Relaxed point defects in SrCa3Sn4O12 (Pm)

Each is one defect in a periodic cell, named by the atoms that it adds and removes. Nearby atoms may have rearranged, and its site needn't be the most stable one. Unless it was free, the lattice is the bulk crystal's, which may come from another functional.

Ca in place of one O atom (Ca13O47Sn16Sr4, charge +2), loosely relaxed in r2SCAN:
80
Lattice="-11.1339 0 0.0007 -5.5636 7.9489 -5.6993 -5.5636 -7.9489 -5.6993" pbc="T T T"
O -19.078 -0.009 -10.974
O -13.586 -0.012 -10.993
O -10.023 1.67 -10.08
O -15.672 -1.85 -10.032
O -10.059 -1.662 -10.012
O -15.621 1.586 -10.015
O -12.829 -2.349 -9.454
O -18.377 2.379 -9.533
O -12.96 2.408 -9.529
O -18.496 -2.347 -9.39
Ca -14.024 0.013 -8.626
Ca -8.484 0.083 -8.635
O -10.659 -3.978 -8.515
Sn -11.258 2.008 -8.512
O -16.264 3.972 -8.528
Sn -16.705 1.967 -8.357
O -16.336 -3.977 -8.274
Sn -11.167 -1.989 -8.325
Sn -16.759 -1.937 -8.268
O -11.703 0.051 -8.265
Ca -13.956 -3.98 -8.151
O -17.313 0.015 -8.218
Ca -7.891 3.973 -8.053
Ca -8.43 -3.978 -8.016
Ca -13.961 3.971 -8.035
O -15.054 -1.556 -7.216
O -9.514 -1.506 -7.214
O -15.02 1.62 -7.224
O -9.48 1.926 -7.239
Ca -10.492 3.971 -6.686
O -12.259 -5.593 -6.641
O -6.756 -5.616 -6.598
O -12.26 -2.362 -6.641
O -6.756 -2.339 -6.598
O -6.672 2.376 -6.644
O -12.261 2.461 -6.579
O -12.26 5.481 -6.577
O -6.672 5.567 -6.643
O -14.471 -3.978 -5.768
O -9.034 -3.977 -5.766
Sr -11.121 0.088 -5.751
Sr -11.122 7.856 -5.75
Sr -5.587 0.027 -5.723
O -14.474 3.971 -5.636
Sn -13.934 -5.952 -5.536
Sn -8.47 -5.949 -5.52
Sn -13.936 -2.005 -5.536
Sn -8.47 -2.007 -5.52
Sn -13.995 1.974 -5.482
O -8.666 3.971 -5.542
Sn -13.995 5.968 -5.484
Ca -5.64 -3.977 -5.431
Sn -8.339 1.979 -5.446
Sn -8.34 5.963 -5.446
O -13.515 0.002 -5.277
O -8.021 0.005 -5.296
Ca -11.294 -3.978 -5.206
Ca -5.657 3.972 -5.157
Ca -11.767 3.973 -4.611
O -4.459 -1.679 -4.38
O -10.058 -1.591 -4.316
O -4.493 1.653 -4.31
O -10.106 1.841 -4.331
O -12.813 -2.383 -3.835
O -7.396 -2.413 -3.829
O -7.264 2.339 -3.755
O -12.93 2.342 -3.691
Ca -2.923 -0.093 -2.937
Ca -8.46 -0.019 -2.928
Sn -5.695 -2.014 -2.812
Sn -11.142 -1.972 -2.658
O -6.14 -0.058 -2.565
Sn -11.196 1.932 -2.569
Sn -5.602 1.982 -2.625
O -11.752 -0.021 -2.519
O -3.916 -1.933 -1.539
O -9.457 -1.624 -1.525
O -3.949 1.498 -1.515
O -9.491 1.551 -1.517
Sr -0.026 -0.034 -0.025

Ca in place of one O atom (Ca13O47Sn16Sr4, charge +4), loosely relaxed in r2SCAN:
80
Lattice="-11.1339 0 0.0007 -5.5636 7.9489 -5.6993 -5.5636 -7.9489 -5.6993" pbc="T T T"
Sr -16.748 0.007 -11.338
O -13.582 0.007 -10.966
O -19.179 0.014 -10.874
O -15.616 -1.69 -9.987
O -15.637 1.704 -9.982
O -10.043 -1.627 -9.928
O -18.391 -2.428 -9.545
O -12.863 -2.427 -9.459
O -12.827 2.496 -9.508
O -18.488 2.459 -9.407
Ca -14.141 -0.106 -8.627
O -10.626 -3.978 -8.46
Ca -8.45 -0.043 -8.523
O -16.239 -3.977 -8.424
O -16.354 3.971 -8.352
Sn -16.781 -2.017 -8.336
Sn -11.202 -2.034 -8.281
O -17.281 -0.024 -8.253
Sn -11.355 1.795 -8.297
Sn -16.698 1.914 -8.299
O -11.866 -0.09 -8.184
Ca -13.932 -3.978 -8.055
Ca -8.344 -3.976 -8.098
Ca -13.999 3.97 -8.039
Ca -7.429 3.97 -7.532
O -9.543 1.766 -7.283
O -15.013 1.556 -7.199
O -15.131 -1.613 -7.145
O -9.586 -1.518 -7.133
O -6.849 -5.602 -6.711
O -6.848 -2.352 -6.711
O -12.303 -5.533 -6.582
O -12.302 -2.422 -6.583
O -12.305 2.455 -6.649
O -12.305 5.49 -6.648
O -6.617 2.23 -6.498
O -6.616 5.71 -6.498
Sr -5.575 -7.909 -5.673
O -14.525 -3.976 -5.674
O -8.969 -3.978 -5.72
Sr -5.574 -0.045 -5.674
O -14.571 3.971 -5.694
O -8.868 3.97 -5.744
Sr -11.182 -0.013 -5.642
Sn -13.957 -5.98 -5.517
Sn -8.461 -5.943 -5.486
Ca -5.865 -3.977 -5.492
Sn -13.956 -1.972 -5.52
Sn -8.46 -2.013 -5.485
Sn -14.013 2.012 -5.46
Sn -14.014 5.931 -5.461
Sn -8.42 1.983 -5.447
Sn -8.42 5.957 -5.448
O -8.018 -0.015 -5.264
O -13.612 -0.019 -5.174
Ca -11.249 -3.977 -5.131
Ca -11.236 3.972 -5.146
Ca -5.637 3.971 -5.012
O -4.618 -5.906 -4.27
O -4.617 -2.041 -4.272
O -10.075 -1.713 -4.283
O -10.051 1.682 -4.286
O -4.477 1.619 -4.227
O -7.261 -2.507 -3.81
O -12.826 2.424 -3.846
O -7.299 2.418 -3.759
O -12.924 -2.465 -3.709
Ca -3.684 -3.972 -3.476
Ca -8.578 0.103 -2.925
Ca -2.886 0.035 -2.823
Sn -11.135 -1.921 -2.599
Sn -5.791 -1.801 -2.598
O -11.716 0.018 -2.552
Sn -11.218 2.011 -2.636
Sn -5.638 2.027 -2.58
O -6.303 0.083 -2.482
O -3.977 -1.781 -1.589
O -9.45 -1.562 -1.501
O -4.024 1.508 -1.432
O -9.569 1.61 -1.443

Ca in place of one O atom (Ca13O47Sn16Sr4, charge +3, atomic moments summing to 0.6 μB), loosely relaxed in r2SCAN:
80
Lattice="-11.1339 0 0.0007 -5.5636 7.9489 -5.6993 -5.5636 -7.9489 -5.6993" pbc="T T T"
Sr -16.745 -0.023 -11.375
Sr -11.15 0.051 -11.353
O -13.586 0.011 -10.963
O -19.17 0.008 -10.884
O -15.623 -1.68 -9.982
O -15.666 1.695 -9.996
O -10.05 -1.633 -9.938
O -18.407 -2.43 -9.519
O -12.879 2.467 -9.52
O -12.862 -2.393 -9.442
O -18.482 2.46 -9.417
Ca -14.086 -0.062 -8.622
O -10.652 -3.978 -8.452
Ca -8.48 -0.006 -8.542
O -16.234 -3.977 -8.444
O -16.364 3.971 -8.359
Sn -16.785 -2.012 -8.328
Sn -11.198 -2.003 -8.284
Sn -16.71 1.909 -8.299
Sn -11.323 1.947 -8.287
O -17.315 -0.024 -8.226
O -11.781 -0.001 -8.225
Ca -13.934 -3.979 -8.079
Ca -8.356 -3.977 -8.092
Ca -14.01 3.97 -8.034
Ca -7.46 3.971 -7.517
O -9.499 1.765 -7.253
O -15.118 -1.588 -7.173
O -15.021 1.567 -7.202
O -9.572 -1.514 -7.149
O -6.837 -5.587 -6.69
O -6.837 -2.368 -6.69
O -12.294 -5.566 -6.589
O -12.294 -2.389 -6.589
O -12.328 2.424 -6.594
O -12.328 5.52 -6.593
O -6.612 2.245 -6.487
O -6.612 5.697 -6.487
O -14.51 -3.977 -5.723
O -8.996 -3.978 -5.733
Sr -5.587 -0.056 -5.654
Sr -11.18 0.017 -5.677
O -14.586 3.971 -5.686
O -8.844 3.97 -5.675
Sn -13.963 -5.991 -5.537
Sn -8.477 -5.944 -5.492
Sn -13.963 -1.963 -5.538
Sn -8.477 -2.012 -5.491
Sn -14.019 2.013 -5.451
Sn -14.019 5.931 -5.451
Ca -5.901 -3.978 -5.415
Sn -8.419 1.974 -5.437
Sn -8.419 5.967 -5.437
O -8.023 -0.019 -5.264
O -13.604 -0.013 -5.186
Ca -11.269 -3.977 -5.129
Ca -11.236 3.972 -5.141
Ca -5.644 3.971 -5.004
O -4.573 -5.947 -4.309
O -4.572 -2.004 -4.308
O -10.103 -1.703 -4.297
O -10.058 1.673 -4.281
O -4.485 1.626 -4.238
O -7.315 -2.476 -3.821
O -12.842 2.425 -3.82
O -12.919 -2.465 -3.718
O -7.297 2.384 -3.743
Ca -3.66 -3.975 -3.523
Ca -8.523 0.057 -2.922
Ca -2.917 -0.004 -2.843
Sn -5.76 -1.954 -2.587
Sn -11.146 -1.915 -2.599
Sn -11.221 2.006 -2.629
Sn -5.634 1.996 -2.584
O -11.751 0.018 -2.526
O -6.218 -0.006 -2.525
O -3.934 -1.776 -1.556
O -9.458 -1.572 -1.504
O -9.556 1.583 -1.473
O -4.01 1.504 -1.449

Ca in place of one O atom (Ca13O47Sn16Sr4, charge +1, atomic moments summing to 0.9 μB), loosely relaxed in r2SCAN:
80
Lattice="-11.1339 0 0.0007 -5.5636 7.9489 -5.6993 -5.5636 -7.9489 -5.6993" pbc="T T T"
O -19.037 -0.027 -10.983
O -13.578 -0.02 -10.972
O -9.987 1.562 -10.124
O -15.654 -1.816 -9.98
O -10.041 -1.656 -10.002
O -15.673 1.569 -10.039
O -12.81 -2.397 -9.483
O -18.388 2.386 -9.522
O -13.049 2.371 -9.515
O -18.471 -2.378 -9.368
Ca -14.04 0.033 -8.634
Ca -8.488 0.089 -8.645
Sn -11.255 1.986 -8.596
O -10.637 -3.978 -8.508
O -16.253 3.971 -8.548
Sn -16.71 1.972 -8.357
Sn -11.167 -1.994 -8.33
O -11.725 0.032 -8.291
O -16.315 -3.978 -8.226
Sn -16.762 -1.937 -8.246
O -17.323 0.018 -8.199
Ca -13.948 -3.979 -8.124
Ca -8.407 -3.978 -8.019
Ca -13.955 3.973 -8.015
Ca -7.902 3.971 -8.02
O -15.038 -1.558 -7.223
O -9.515 -1.496 -7.22
O -15.029 1.622 -7.215
O -9.433 1.835 -7.205
Ca -10.523 3.972 -6.834
O -12.267 -5.575 -6.656
O -12.266 -2.38 -6.656
O -6.754 -5.619 -6.57
O -6.753 -2.335 -6.571
O -6.665 2.399 -6.636
O -6.665 5.544 -6.636
O -12.267 2.481 -6.493
O -12.267 5.461 -6.493
O -9.053 -3.978 -5.783
Sr -11.101 0.14 -5.794
Sr -11.102 7.803 -5.794
O -14.462 -3.978 -5.74
Sr -5.602 0.066 -5.736
Sr -5.601 7.877 -5.736
O -14.524 3.971 -5.632
O -8.77 3.972 -5.578
Sn -13.92 -5.971 -5.537
Sn -8.494 -5.958 -5.521
Sn -13.921 -1.985 -5.538
Sn -8.495 -1.997 -5.522
Sn -13.978 1.995 -5.464
Sn -13.978 5.947 -5.464
Ca -5.623 -3.976 -5.44
Sn -8.359 1.993 -5.449
Sn -8.359 5.95 -5.449
O -13.473 0.019 -5.285
O -8.017 0.014 -5.275
Ca -11.307 -3.977 -5.203
Ca -5.667 3.971 -5.144
Ca -11.648 3.971 -4.611
O -4.423 -1.567 -4.424
O -10.11 -1.577 -4.34
O -4.476 1.649 -4.302
O -10.089 1.81 -4.279
O -12.825 -2.393 -3.823
O -7.484 -2.378 -3.818
O -7.245 2.39 -3.785
O -12.906 2.37 -3.668
Sn -5.691 -1.992 -2.897
Ca -2.925 -0.094 -2.946
Ca -8.478 -0.04 -2.936
Sn -11.147 -1.978 -2.658
O -6.163 -0.038 -2.591
Sn -5.602 1.987 -2.631
O -11.759 -0.024 -2.499
Sn -11.198 1.931 -2.546
O -3.869 -1.841 -1.505
O -9.465 -1.629 -1.516
O -3.952 1.489 -1.519
O -9.474 1.552 -1.523

Ca in place of one Sn atom (Ca13O48Sn15Sr4, charge -2), loosely relaxed in r2SCAN:
80
Lattice="-11.1339 0 0.0007 -5.5636 7.9489 -5.6993 -5.5636 -7.9489 -5.6993" pbc="T T T"
O -19.1 -0.155 -10.92
O -13.468 -0.003 -10.932
O -10.094 -1.682 -9.986
O -15.613 -1.625 -9.974
O -15.582 1.617 -9.946
O -10.168 1.609 -9.884
O -18.376 -2.53 -9.479
O -12.862 -2.466 -9.458
O -12.899 2.437 -9.448
O -18.329 2.437 -9.346
Ca -8.508 0.097 -8.664
O -10.579 -3.963 -8.554
Ca -14.075 0.016 -8.617
O -16.188 -3.96 -8.495
O -16.153 3.98 -8.469
O -10.652 3.984 -8.486
Sn -16.754 -2.003 -8.295
Sn -11.194 -2.011 -8.296
Sn -16.733 2.004 -8.258
Sn -11.234 1.992 -8.275
O -17.335 -0.017 -8.194
O -11.799 -0.025 -8.129
Ca -8.364 3.951 -8.073
Ca -13.907 -4.075 -7.968
Ca -8.326 -3.996 -8.012
Ca -13.892 4.018 -8.021
O -9.483 -1.567 -7.193
O -15.104 -1.476 -7.169
O -15.063 1.57 -7.154
O -9.499 1.615 -7.165
O -12.157 -5.493 -6.671
O -6.744 -5.532 -6.617
O -12.276 -2.405 -6.594
O -6.728 -2.42 -6.592
O -12.319 2.419 -6.597
O -12.313 5.482 -6.632
O -6.743 5.536 -6.617
O -6.68 2.366 -6.523
Sr -11.2 -7.908 -5.688
O -9.007 -3.977 -5.696
O -14.613 -3.827 -5.732
Sr -11.119 -0.017 -5.696
Sr -5.606 -0.003 -5.683
O -14.568 3.948 -5.695
O -8.952 3.993 -5.72
Ca -13.979 -5.937 -5.466
Sn -8.407 -5.946 -5.458
Sn -13.991 -1.971 -5.482
Sn -8.417 -2.018 -5.47
Sn -13.981 2.001 -5.459
Sn -8.412 2.02 -5.461
Sn -8.404 5.953 -5.45
Sn -13.979 5.885 -5.436
O -13.508 0.011 -5.245
O -8.008 -0.001 -5.227
Ca -11.315 -4.019 -5.116
Ca -5.659 -4.021 -5.14
Ca -11.228 3.961 -5.143
Ca -5.709 4.002 -5.136
O -10.12 1.746 -4.378
O -10.026 -1.644 -4.256
O -4.459 1.618 -4.263
O -4.441 -1.566 -4.207
O -12.834 -2.429 -3.789
O -7.258 -2.418 -3.801
O -12.858 2.424 -3.784
O -7.274 2.397 -3.78
Ca -8.477 -0.011 -2.874
Ca -2.941 -0.03 -2.914
Sn -11.192 -2.014 -2.603
Sn -5.619 -1.998 -2.589
O -11.777 -0.021 -2.556
Sn -11.208 2 -2.642
Sn -5.579 2.014 -2.608
O -6.175 -0.004 -2.499
O -9.569 1.555 -1.626
O -9.504 -1.625 -1.48
O -3.87 1.579 -1.492
O -3.952 -1.561 -1.436
Sr -11.053 0.028 -0.055

Ca in place of one Sn atom (Ca13O48Sn15Sr4, charge -1, atomic moments summing to 0.8 μB), loosely relaxed in r2SCAN:
80
Lattice="-11.1339 0 0.0007 -5.5636 7.9489 -5.6993 -5.5636 -7.9489 -5.6993" pbc="T T T"
O -19.09 -0.151 -10.908
O -13.485 -0.004 -10.933
O -10.084 -1.679 -9.984
O -15.609 -1.633 -9.963
O -15.582 1.626 -9.942
O -10.147 1.606 -9.88
O -18.38 -2.505 -9.489
O -12.855 -2.455 -9.461
O -12.878 2.434 -9.457
O -18.331 2.441 -9.349
Ca -14.071 0.009 -8.618
Ca -8.504 0.072 -8.632
O -16.195 -3.965 -8.481
O -10.59 -3.966 -8.544
O -16.16 3.98 -8.468
O -10.641 3.98 -8.5
Sn -16.757 -2.004 -8.295
Sn -11.193 -2.012 -8.297
Sn -16.727 2.006 -8.255
Sn -11.234 2.006 -8.26
O -17.325 -0.014 -8.198
O -11.776 -0.015 -8.156
Ca -13.9 -4.061 -8.002
Ca -8.332 -3.991 -8.012
Ca -13.897 4.01 -8.034
Ca -8.353 3.959 -8.049
O -9.49 -1.576 -7.19
O -15.103 -1.504 -7.155
O -15.06 1.561 -7.154
O -9.501 1.618 -7.168
O -12.163 -5.469 -6.677
O -6.74 -5.542 -6.616
O -12.286 -2.401 -6.598
O -6.737 -2.412 -6.6
O -12.32 2.422 -6.594
O -12.314 5.487 -6.631
O -6.742 5.54 -6.617
O -6.687 2.366 -6.532
O -14.635 -3.824 -5.758
Sr -11.168 -7.915 -5.687
O -8.993 -3.978 -5.694
Sr -11.112 -0.019 -5.692
Sr -5.609 -0.002 -5.675
O -14.575 3.944 -5.703
O -8.95 3.99 -5.71
Ca -13.966 -5.932 -5.473
Sn -8.408 -5.947 -5.457
Sn -13.976 -1.96 -5.464
Sn -8.422 -2.016 -5.467
Sn -13.983 2.001 -5.457
Sn -8.413 2.017 -5.458
Sn -13.991 5.874 -5.45
Sn -8.405 5.95 -5.45
O -13.501 0.016 -5.242
O -8.013 -0.002 -5.238
Ca -11.286 -4.003 -5.113
Ca -5.701 -4.001 -5.146
Ca -11.225 3.961 -5.143
Ca -5.714 3.998 -5.14
O -10.118 1.747 -4.369
O -10.029 -1.649 -4.254
O -4.458 1.616 -4.262
O -4.441 -1.577 -4.213
O -12.835 -2.441 -3.791
O -7.255 -2.414 -3.801
O -12.861 2.434 -3.783
O -7.271 2.393 -3.782
Ca -8.48 -0.021 -2.892
Ca -2.946 -0.022 -2.907
Sn -11.193 -2.015 -2.604
Sn -5.618 -1.998 -2.591
Sn -11.216 1.993 -2.643
Sn -5.579 2.005 -2.616
O -11.779 -0.024 -2.548
O -6.179 -0.003 -2.492
O -9.568 1.545 -1.62
O -9.508 -1.615 -1.476
O -3.884 1.58 -1.485
O -3.953 -1.57 -1.438
Sr -11.086 0.019 -0.052

Sn in place of one O atom (Ca12O47Sn17Sr4, charge +2), loosely relaxed in r2SCAN:
80
Lattice="-11.1339 0 0.0007 -5.5636 7.9489 -5.6993 -5.5636 -7.9489 -5.6993" pbc="T T T"
O -19.093 -0.09 -10.977
O -13.587 -0.05 -11.016
O -10.102 -1.751 -9.98
O -15.649 -1.728 -10.017
O -15.671 1.524 -10.046
O -9.996 1.577 -9.957
O -12.892 -2.381 -9.462
O -12.826 2.297 -9.536
Sn -17.551 1.693 -9.241
Ca -8.707 -0.214 -8.656
Ca -14.11 -0.038 -8.66
O -16.257 -3.989 -8.473
Sn -16.83 -2.039 -8.368
O -10.683 -3.962 -8.34
Sn -11.25 -1.982 -8.262
O -17.53 -0.102 -8.284
Sn -11.147 1.971 -8.326
O -11.723 0.002 -8.224
Ca -13.524 3.981 -8.146
Ca -8.494 4.101 -8.053
Ca -8.36 -4.005 -8.012
Ca -14.004 -3.922 -7.999
Sn -16.259 2.902 -7.395
O -9.363 1.662 -7.254
O -15.139 -1.62 -7.194
O -9.593 -1.626 -7.128
O -14.934 1.441 -7.101
O -6.802 -2.406 -6.688
O -6.703 5.42 -6.684
O -12.344 5.488 -6.69
O -6.771 -5.583 -6.641
O -12.385 -2.391 -6.647
O -12.265 2.41 -6.62
O -12.252 -5.589 -6.544
O -6.532 2.42 -6.074
O -14.825 3.865 -5.971
Sr -16.703 -0.016 -5.754
O -14.549 -4.006 -5.651
O -8.898 -3.974 -5.689
Sr -11.139 0.064 -5.73
O -8.963 3.969 -5.722
Sn -14.017 -6.007 -5.555
Sn -14.048 5.897 -5.558
Sn -8.448 -5.97 -5.495
Sn -13.989 -2.025 -5.463
Sn -8.41 -1.963 -5.479
Sn -8.408 5.912 -5.495
Sn -13.92 1.947 -5.421
Sn -8.408 2.026 -5.404
Ca -5.729 -3.985 -5.261
Ca -11.126 -3.801 -5.346
O -7.955 0.037 -5.277
O -13.49 -0.051 -5.186
Ca -11.234 3.969 -5.148
Ca -5.808 4.137 -4.813
O -4.43 -1.644 -4.268
O -10.018 -1.473 -4.322
O -10.09 1.703 -4.301
O -4.434 1.644 -4.219
O -7.207 -2.397 -3.895
O -12.928 5.394 -3.895
O -12.734 -2.604 -3.849
O -12.848 2.476 -3.813
O -7.403 2.399 -3.592
O -10.152 -3.668 -3.016
O -5.181 -3.991 -2.866
Ca -2.984 0.024 -2.908
Ca -8.491 0.062 -2.932
Sn -5.627 -1.994 -2.681
Sn -11.153 -1.911 -2.672
O -6.17 -0.024 -2.553
Sn -11.228 1.993 -2.624
Sn -5.654 1.991 -2.591
O -11.826 0.015 -2.529
O -3.924 -1.687 -1.539
O -9.571 -1.418 -1.451
O -9.561 1.585 -1.497
O -3.959 1.578 -1.49
Sr -5.532 -0.153 -0.161
Sr -0.056 0.008 -0.008

Sn in place of one O atom (Ca12O47Sn17Sr4, charge +4), loosely relaxed in r2SCAN:
80
Lattice="-11.1339 0 0.0007 -5.5636 7.9489 -5.6993 -5.5636 -7.9489 -5.6993" pbc="T T T"
Sr -16.704 -0.003 -11.355
Sr -11.166 0.022 -11.366
O -19.124 -0.023 -10.902
O -13.594 0.019 -10.916
O -15.624 -1.687 -9.966
O -15.682 1.765 -9.993
O -10.113 1.919 -10.013
O -10.033 -1.64 -9.942
O -18.4 -2.437 -9.529
O -12.862 -2.408 -9.455
O -12.783 2.481 -9.512
O -18.576 2.509 -9.431
Ca -14.092 -0.068 -8.607
O -10.649 -3.978 -8.463
Ca -8.471 -0.085 -8.545
O -16.248 -3.977 -8.389
Sn -16.788 -2.008 -8.332
Sn -11.2 -2.021 -8.293
O -17.305 -0.006 -8.258
Sn -16.716 1.924 -8.283
Sn -11.265 1.86 -8.28
O -16.396 3.968 -8.342
O -11.808 -0.051 -8.203
Ca -13.935 -3.982 -8.088
Ca -8.369 -3.976 -8.095
Ca -13.985 3.963 -8.053
Ca -7.505 3.953 -7.479
O -15.125 -1.575 -7.173
O -15.012 1.578 -7.21
O -9.542 1.57 -7.179
O -9.572 -1.576 -7.136
O -6.851 -5.642 -6.706
O -6.84 -2.319 -6.695
O -12.291 2.471 -6.654
O -12.323 -5.52 -6.599
O -12.312 -2.433 -6.6
O -12.297 5.478 -6.643
O -6.632 2.217 -6.486
O -6.64 5.71 -6.495
O -8.909 -3.981 -5.693
Sr -11.127 -0.002 -5.662
Sr -5.606 -0.027 -5.667
O -14.571 3.971 -5.708
O -8.882 3.968 -5.671
Sn -13.952 -6.042 -5.553
O -14.583 -3.966 -5.644
Sn -13.944 -1.895 -5.579
Sn -8.463 -5.955 -5.47
Ca -5.993 -3.991 -5.479
Sn -8.461 -2.008 -5.465
Sn -13.993 2.028 -5.471
Sn -13.997 5.916 -5.47
Sn -8.432 1.964 -5.427
Sn -8.435 5.972 -5.431
O -13.545 0.023 -5.201
O -8.033 -0.034 -5.202
Ca -11.228 -3.98 -5.145
Ca -11.235 3.973 -5.132
Ca -5.633 3.971 -5.02
O -4.544 -1.909 -4.31
O -10.132 -1.788 -4.3
O -10.055 1.676 -4.26
O -4.463 1.626 -4.237
O -7.217 -2.503 -3.809
O -12.831 2.435 -3.834
O -7.297 2.401 -3.755
O -13.038 -2.522 -3.734
Sn -3.742 -3.926 -3.63
Ca -8.54 0.077 -2.893
Ca -2.908 0.077 -2.843
Sn -11.153 -1.939 -2.579
Sn -5.721 -1.856 -2.573
O -11.738 -0.006 -2.56
Sn -11.225 2.001 -2.634
Sn -5.638 2.016 -2.591
O -6.258 0.05 -2.499
O -9.452 -1.582 -1.509
O -3.987 -1.582 -1.486
O -9.566 1.587 -1.461
O -4.019 1.561 -1.433

Sn in place of one O atom (Ca12O47Sn17Sr4, charge +6), loosely relaxed in r2SCAN:
80
Lattice="-11.1339 0 0.0007 -5.5636 7.9489 -5.6993 -5.5636 -7.9489 -5.6993" pbc="T T T"
Sr -16.733 -0.012 -11.318
Sr -11.191 0.042 -11.338
O -13.641 -0.002 -10.972
O -19.181 0.025 -10.852
O -15.627 -1.693 -9.964
O -15.72 1.791 -9.992
O -10.031 -1.599 -9.946
O -18.417 -2.394 -9.51
O -12.886 2.418 -9.462
O -18.674 2.585 -9.496
O -12.836 -2.343 -9.428
Ca -14.068 -0.016 -8.645
O -10.616 -3.984 -8.477
Ca -8.457 -0.048 -8.504
O -16.296 -3.975 -8.394
Ca -13.982 -3.985 -8.287
Sn -16.809 -1.993 -8.326
Sn -11.149 -2.014 -8.304
O -17.309 0.029 -8.276
O -16.474 3.968 -8.338
O -11.746 -0.016 -8.231
Sn -16.681 1.934 -8.235
Sn -11.335 1.907 -8.225
Ca -8.34 -3.968 -8.109
Ca -14.054 3.958 -8.024
Ca -7.609 3.951 -7.39
O -9.499 1.861 -7.256
O -15.157 -1.491 -7.192
O -14.983 1.597 -7.197
O -9.562 -1.516 -7.129
O -6.832 -5.682 -6.662
O -6.828 -2.27 -6.667
O -12.204 -5.575 -6.591
O -12.193 -2.379 -6.598
O -12.298 2.489 -6.588
O -12.294 5.488 -6.578
O -6.641 2.217 -6.482
O -6.648 5.704 -6.49
O -14.437 -3.956 -5.89
Sn -13.89 -6.045 -5.703
O -8.878 -3.984 -5.732
Sn -13.88 -1.864 -5.745
O -14.589 3.975 -5.677
Sr -5.619 -0.051 -5.643
Sr -11.135 0.005 -5.628
Sn -8.492 -5.965 -5.484
Sn -8.485 -2.005 -5.473
O -8.802 3.956 -5.451
Ca -6.1 -3.976 -5.408
Sn -8.424 1.949 -5.39
Sn -14.007 2.034 -5.441
Sn -14.012 5.919 -5.445
Sn -8.426 5.963 -5.399
Ca -11.172 -3.975 -5.164
O -13.58 -0.002 -5.171
O -8.059 -0.033 -5.232
Ca -11.221 3.977 -5.095
Ca -5.64 3.967 -5.014
O -4.646 -2.308 -4.26
O -10.15 -1.805 -4.288
O -4.657 -5.523 -4.19
O -4.458 1.58 -4.241
O -10.047 1.664 -4.228
Sn -14.583 -3.915 -3.896
O -13.083 -2.528 -3.813
O -7.303 -2.495 -3.765
O -12.845 2.41 -3.813
O -7.269 2.323 -3.723
Ca -8.517 0.036 -2.912
Ca -2.892 0.017 -2.82
O -11.746 -0.033 -2.56
Sn -11.25 1.99 -2.618
Sn -5.586 1.997 -2.599
Sn -11.125 -1.944 -2.539
Sn -5.781 -1.918 -2.542
O -6.191 0.002 -2.518
O -3.922 -1.997 -1.622
O -9.426 -1.6 -1.498
O -9.608 1.514 -1.449
O -4.007 1.477 -1.43

Sn in place of one O atom (Ca12O47Sn17Sr4, charge +3, atomic moments summing to 0.7 μB), loosely relaxed in r2SCAN:
80
Lattice="-11.1339 0 0.0007 -5.5636 7.9489 -5.6993 -5.5636 -7.9489 -5.6993" pbc="T T T"
Sr -16.724 -0.017 -11.352
Sr -11.147 0.03 -11.37
O -19.146 -0.022 -10.903
O -13.571 -0.002 -10.94
O -15.616 -1.708 -9.975
O -15.64 1.699 -9.995
O -10.085 1.882 -9.971
O -10.052 -1.643 -9.942
O -18.407 -2.436 -9.515
O -12.871 -2.42 -9.464
O -18.417 2.387 -9.454
O -12.83 2.453 -9.529
Ca -14.104 -0.092 -8.621
O -10.656 -3.979 -8.468
Ca -8.46 -0.052 -8.543
O -16.237 -3.978 -8.4
O -16.335 3.968 -8.384
Sn -16.775 -2.015 -8.328
Sn -11.215 -2.021 -8.294
Sn -16.694 1.905 -8.304
Sn -11.319 1.871 -8.269
O -11.831 -0.051 -8.196
O -17.279 -0.033 -8.236
Ca -13.932 -3.981 -8.053
Ca -8.38 -3.977 -8.098
Ca -13.981 3.967 -8.05
Ca -7.453 3.958 -7.604
O -15.101 -1.625 -7.154
O -9.577 -1.566 -7.156
O -15.009 1.561 -7.206
O -9.572 1.565 -7.175
O -6.846 -5.636 -6.705
O -6.839 -2.322 -6.696
O -12.329 -5.504 -6.604
O -12.321 -2.452 -6.604
O -12.32 2.459 -6.621
O -12.327 5.497 -6.606
O -6.617 2.23 -6.508
O -6.623 5.702 -6.514
O -8.911 -3.981 -5.705
Sr -11.146 0.011 -5.659
Sr -5.589 -0.036 -5.665
O -14.593 3.971 -5.704
O -8.868 3.969 -5.744
Sn -13.935 -6.015 -5.504
Sn -8.468 -5.976 -5.488
O -14.61 -3.97 -5.535
Ca -6.043 -3.987 -5.466
Sn -8.47 -1.986 -5.487
Sn -13.928 -1.926 -5.519
Sn -14.007 2.026 -5.46
Sn -8.424 1.981 -5.462
Sn -14.014 5.919 -5.459
Sn -8.425 5.958 -5.465
O -13.562 0.023 -5.207
O -8.017 -0.01 -5.238
Ca -11.228 -3.979 -5.13
Ca -11.228 3.975 -5.136
Ca -5.66 3.971 -5.03
O -4.502 -1.861 -4.265
O -10.092 -1.722 -4.305
O -10.048 1.697 -4.272
O -4.477 1.63 -4.237
O -7.276 -2.457 -3.829
O -12.87 -2.402 -3.752
O -12.833 2.444 -3.826
O -7.304 2.409 -3.765
Sn -3.969 -3.942 -3.495
Ca -8.545 0.091 -2.914
Ca -2.904 0.036 -2.846
Sn -11.137 -1.918 -2.606
Sn -5.77 -1.877 -2.564
Sn -11.213 2.007 -2.631
Sn -5.65 2.012 -2.592
O -11.718 0.024 -2.541
O -6.273 0.046 -2.496
O -9.453 -1.567 -1.509
O -4.016 -1.573 -1.472
O -4.019 1.551 -1.451
O -9.542 1.628 -1.449
